Relaxed structures from a DFT study of interstitial F next to interstitial O in SiGe (F-43m); an ordered alloy

They can include metastable forms, forms that only their symmetry keeps from distorting, and reference structures, such as a clean host or a free molecule. Many lattices were held, and may come from another functional. Learned potentials proposed many of the starting structures, and made any amorphous part.

A supercell with the defect (1 F, 108 Ge, 1 O and 108 Si atoms, charge -1), relaxed in r2SCAN:
218
Lattice="-0.0001 0 -16.6403 16.6402 0 0.0001 0 -16.6402 0" pbc="T T T"
Ge 13.862 -13.874 -16.631
Ge 0.03 -11.088 -16.612
Ge 2.785 -8.316 -16.63
Ge 8.311 -8.324 -16.628
Ge 13.877 -8.31 -16.635
Ge 0.007 -5.54 -16.635
Ge 11.1 -5.517 -16.612
Ge 13.871 -2.761 -16.63
Si 6.935 -15.251 -15.266
Si 1.386 -15.249 -15.256
Si 4.155 -12.478 -15.26
Si 9.717 -12.469 -15.266
Si 15.254 -12.479 -15.255
Si 12.481 -9.704 -15.26
Si 9.707 -6.931 -15.254
Si 6.937 -4.16 -15.255
Si 4.162 -1.384 -15.256
Si 9.708 -1.391 -15.26
Si 12.483 -15.261 -15.246
Si 1.401 -9.702 -15.239
Si 6.923 -9.703 -15.245
Si 4.168 -6.929 -15.247
Si 15.259 -6.926 -15.246
Si 1.39 -4.155 -15.249
Si 12.485 -4.145 -15.239
Si 15.257 -1.377 -15.246
Ge 0 -13.863 -13.868
Ge 5.541 -13.871 -13.88
Ge 11.092 -13.867 -13.873
Ge 2.77 -11.096 -13.867
Ge 8.321 -11.095 -13.873
Ge 13.868 -11.09 -13.869
Ge 0.002 -8.318 -13.861
Ge 5.543 -8.321 -13.856
Ge 11.097 -8.319 -13.869
Ge 2.774 -5.547 -13.862
Ge 8.324 -5.546 -13.867
Ge 13.869 -5.544 -13.861
Ge -0.001 -2.773 -13.862
Ge 5.547 -2.776 -13.87
Ge 11.091 -2.777 -13.866
Ge 2.771 0 -13.871
Ge 8.316 -0.006 -13.88
Ge 13.866 -0.002 -13.857
Si 4.156 -15.254 -12.485
Si 9.702 -15.264 -12.5
Si 15.254 -15.247 -12.479
Si 1.382 -12.478 -12.48
Si 6.922 -12.484 -12.501
Si 12.478 -12.48 -12.485
Si 4.134 -9.703 -12.491
Si 9.706 -9.707 -12.484
Si 15.251 -9.706 -12.478
Si 1.385 -6.932 -12.473
Si 6.938 -6.933 -12.479
Si 12.48 -6.935 -12.477
Si 4.161 -4.16 -12.479
Si 9.708 -4.164 -12.479
Si 15.254 -4.161 -12.473
Si 1.386 -1.385 -12.48
Si 6.932 -1.39 -12.485
Si 12.484 -1.41 -12.492
Ge 2.766 -13.87 -11.097
Ge 8.302 -13.885 -11.122
Ge 13.867 -13.862 -11.092
Ge 5.507 -11.103 -11.137
Ge 11.091 -11.097 -11.096
Ge 16.636 -11.094 -11.09
Ge 2.764 -8.323 -11.084
Ge 8.325 -8.32 -11.092
Ge 13.862 -8.324 -11.085
Ge 5.547 -5.551 -11.093
Ge 11.093 -5.55 -11.09
Ge 16.635 -5.553 -11.085
Ge 2.77 -2.777 -11.093
Ge 8.317 -2.781 -11.096
Ge 13.864 -2.782 -11.084
Ge 5.541 -0.006 -11.099
Ge 11.083 -0.04 -11.136
Ge 16.635 0 -11.094
Si 12.479 -15.315 -9.776
Si 6.87 -9.706 -9.776
Si 1.379 -15.253 -9.707
Si 6.925 -15.261 -9.715
Si 4.148 -12.482 -9.718
Si 9.683 -12.501 -9.745
Si 15.242 -12.463 -9.692
Si 1.37 -9.703 -9.694
Si 12.472 -9.714 -9.699
Si 4.157 -6.933 -9.707
Si 9.723 -6.945 -9.692
Si 15.247 -6.939 -9.692
Si 1.383 -4.162 -9.706
Si 6.933 -4.168 -9.706
Si 12.485 -4.176 -9.694
Si 4.156 -1.39 -9.708
Si 9.704 -1.398 -9.716
Si 15.253 -1.389 -9.706
Ge 11.059 -13.977 -8.429
Ge 8.208 -11.126 -8.431
Ge 5.525 -13.88 -8.332
Ge 16.635 -13.862 -8.32
Ge 2.771 -11.093 -8.324
Ge 13.853 -11.083 -8.29
Ge 5.545 -8.322 -8.324
Ge 11.103 -8.334 -8.29
Ge 16.61 -8.338 -8.29
Ge 2.769 -5.551 -8.32
Ge 8.325 -5.552 -8.32
Ge 13.85 -5.578 -8.29
Ge 5.543 -2.783 -8.323
Ge 11.094 -2.778 -8.323
Ge 16.635 -2.778 -8.319
Ge 2.765 -0.005 -8.323
Ge 8.307 -0.021 -8.332
Ge 13.865 -0.001 -8.324
Si 12.454 -12.623 -7.082
Si 9.558 -9.731 -7.085
Si 9.686 -15.28 -6.95
Si 6.907 -12.5 -6.951
Si 4.147 -15.261 -6.937
Si 15.244 -15.244 -6.931
Si 1.384 -12.475 -6.934
Si 4.156 -9.707 -6.938
Si 15.2 -9.666 -6.857
Si 12.522 -6.988 -6.856
Si 1.38 -6.934 -6.933
Si 6.941 -6.941 -6.932
Si 4.157 -4.164 -6.935
Si 9.713 -4.163 -6.933
Si 15.253 -4.167 -6.932
Si 1.381 -1.389 -6.935
Si 6.925 -1.399 -6.937
Si 12.48 -1.391 -6.938
Ge 10.803 -11.379 -5.936
Ge 16.637 -16.638 -5.55
Ge 8.289 -13.899 -5.559
Ge -0.001 -11.083 -5.553
Ge 5.543 -11.097 -5.554
Ge 5.549 -5.55 -5.55
Ge 11.106 -5.549 -5.552
Ge 5.539 -0.008 -5.553
Ge 11.091 -0.004 -5.555
Ge 2.769 -13.867 -5.549
Ge 13.847 -13.859 -5.546
Ge 2.774 -8.317 -5.547
Ge 8.326 -8.341 -5.547
Ge 0.05 -5.499 -5.54
Ge 2.788 -2.759 -5.549
Ge 8.321 -2.778 -5.549
Ge 13.87 -2.775 -5.547
O 12.037 -10.138 -5.43
Ge 13.899 -8.291 -5.355
Si 1.387 -15.257 -4.161
Si 6.914 -15.271 -4.171
Si 12.474 -15.261 -4.162
Si 4.157 -12.48 -4.163
Si 9.669 -12.518 -4.173
Si 15.266 -12.47 -4.165
Si 1.386 -9.699 -4.158
Si 6.925 -9.713 -4.162
Si 4.161 -6.931 -4.16
Si 9.714 -6.922 -4.166
Si 6.93 -4.158 -4.161
Si 12.486 -4.16 -4.157
Si 1.418 -4.127 -4.155
Si 4.164 -1.382 -4.161
Si 9.706 -1.388 -4.163
Si 15.255 -1.385 -4.161
Si 15.329 -6.855 -4.145
Si 12.46 -9.724 -3.906
F 11.293 -10.898 -3.244
Ge 2.778 -16.637 -2.775
Ge 8.322 -16.637 -2.777
Ge 5.55 -13.865 -2.777
Ge 11.106 -13.864 -2.776
Ge 16.638 -13.872 -2.781
Ge 2.774 -11.09 -2.775
Ge 8.325 -11.081 -2.776
Ge 0.037 -8.283 -2.761
Ge 5.547 -8.318 -2.774
Ge 2.788 -5.533 -2.771
Ge 8.315 -5.549 -2.782
Ge 13.905 -5.509 -2.761
Ge 0.014 -2.759 -2.771
Ge 5.549 -2.769 -2.775
Ge 11.098 -2.773 -2.774
Ge 13.869 0 -2.774
Ge 13.999 -11.08 -2.697
Ge 11.103 -8.19 -2.697
Si 15.251 -15.251 -1.385
Si 4.162 -15.248 -1.392
Si 9.716 -15.248 -1.395
Si 1.383 -12.477 -1.392
Si 6.938 -12.469 -1.395
Si 12.523 -12.473 -1.389
Si 4.161 -9.705 -1.386
Si 9.71 -9.664 -1.386
Si 1.415 -6.915 -1.373
Si 6.935 -6.934 -1.384
Si 4.17 -4.151 -1.384
Si 9.708 -4.163 -1.392
Si 15.271 -4.13 -1.372
Si 1.395 -1.376 -1.384
Si 6.937 -1.384 -1.392
Si 12.481 -1.385 -1.386
Si 15.331 -9.673 -1.343
Si 12.513 -6.856 -1.345
Ge 0.002 -16.636 0
Ge 2.771 -13.865 -0.006
Ge 8.326 -13.861 -0.008
Ge 5.548 -11.093 0
Ge 11.103 -11.085 -0.018
Ge 5.551 -5.545 0
Ge 2.776 -2.77 0.001
Ge 8.322 -2.776 -0.006
Ge 5.547 0 -0.006
Ge 11.094 0.001 0
